Relaxed crystal structures

Sm2Zn(SO4)2(TeO3)2 (P-1), relaxed in r2SCAN:
{"group": "P-1", "cell": {"a": 5.311, "b": 7.913, "c": 8.185, "alpha": 64.25, "beta": 73.14, "gamma": 85.93}, "sites": [["Sm", "2i", 0.0828, 0.2507, 0.5168], ["Zn", "1a", 0, 0, 0], ["Te", "2i", 0.482, 0.7311, 0.1573], ["S", "2i", 0.232, 0.7521, 0.753], ["O", "2i", 0.0985, 0.5916, 0.7589], ["O", "2i", 0.1258, 0.7737, 0.9292], ["O", "2i", 0.1787, 0.9205, 0.5895], ["O", "2i", 0.25, 0.9241, 0.1626], ["O", "2i", 0.2544, 0.5644, 0.3909], ["O", "2i", 0.2811, 0.1909, 0.7542], ["O", "2i", 0.4823, 0.27, 0.2807]]}

Sm2Hf2O7 (Fd-3m), relaxed in r2SCAN:
{"group": "Fd-3m", "origin": 2, "cell": {"a": 10.582}, "sites": [["Sm", "16d", 0.5, 0.5, 0.5], ["Hf", "16c", 0, 0, 0], ["O", "48f", 0.335, 0.125, 0.125], ["O", "8b", 0.375, 0.375, 0.375]]}

NaSmW2O8 (I-4), relaxed in r2SCAN:
{"group": "I-4", "cell": {"a": 5.259, "c": 11.345}, "sites": [["Na", "2b", 0, 0, 0.5], ["Sm", "2d", 0, 0.5, 0.75], ["W", "2a", 0, 0, 0], ["W", "2c", 0, 0.5, 0.25], ["O", "8g", 0.2394, 0.1477, 0.0886], ["O", "8g", 0.8408, 0.7406, 0.3334]]}

SmY3O6 (Ia-3), relaxed in r2SCAN:
{"group": "Ia-3", "cell": {"a": 10.693}, "sites": [["Sm", "8b", 0.25, 0.25, 0.25], ["Y", "24d", 0.9689, 0, 0.25], ["O", "48e", 0.3934, 0.149, 0.3807]]}

LaSmTa2O8 (C2), relaxed in r2SCAN:
{"group": "I2", "cell": {"a": 5.132, "b": 11.316, "c": 5.538, "beta": 95.59}, "sites": [["Sm", "2a", 0, 0.631, 0], ["La", "2b", 0.5, 0.3667, 0], ["Ta", "2a", 0, 0.0981, 0], ["Ta", "2b", 0.5, 0.9009, 0], ["O", "4c", 0.7799, 0.0325, 0.2324], ["O", "4c", 0.2363, 0.2034, 0.1578], ["O", "4c", 0.7116, 0.969, 0.7639], ["O", "4c", 0.258, 0.7926, 0.8569]]}

LaTaO4 (C2/c), relaxed in r2SCAN:
{"group": "C2/c", "cell": {"a": 7.25, "b": 11.478, "c": 5.153, "beta": 129.33}, "sites": [["La", "4e", 0, 0.1328, 0.25], ["Ta", "4e", 0, 0.5968, 0.25], ["O", "8f", 0.1483, 0.2967, 0.6623], ["O", "8f", 0.2299, 0.4683, 0.196]]}

LaSmTa2O8 (P2), relaxed in r2SCAN:
{"group": "P2", "cell": {"a": 5.256, "b": 5.631, "c": 5.437, "beta": 96.69}, "sites": [["Sm", "1a", 0, 0.765, 0], ["La", "1b", 0, 0.2337, 0.5], ["Ta", "1c", 0.5, 0.3153, 0], ["Ta", "1d", 0.5, 0.6871, 0.5], ["O", "2e", 0.7431, 0.0936, 0.1329], ["O", "2e", 0.2577, 0.9021, 0.355], ["O", "2e", 0.2778, 0.4413, 0.2404], ["O", "2e", 0.7253, 0.5667, 0.2553]]}

LaSmTa2O8 (P21), relaxed in r2SCAN:
{"group": "P2_1", "cell": {"a": 7.632, "b": 5.492, "c": 7.734, "beta": 100.35}, "sites": [["La", "2a", 0.3455, 0.772, 0.8491], ["Sm", "2a", 0.3517, 0.7213, 0.3532], ["Ta", "2a", 0.166, 0.2688, 0.0592], ["Ta", "2a", 0.1656, 0.234, 0.5537], ["O", "2a", 0.174, 0.1662, 0.8063], ["O", "2a", 0.1618, 0.3598, 0.3049], ["O", "2a", 0.0551, 0.5894, 0.9544], ["O", "2a", 0.0589, 0.9121, 0.4519], ["O", "2a", 0.3834, 0.4892, 0.0881], ["O", "2a", 0.383, 0.0185, 0.5738], ["O", "2a", 0.3301, 0.0087, 0.1253], ["O", "2a", 0.3343, 0.4923, 0.6123]]}
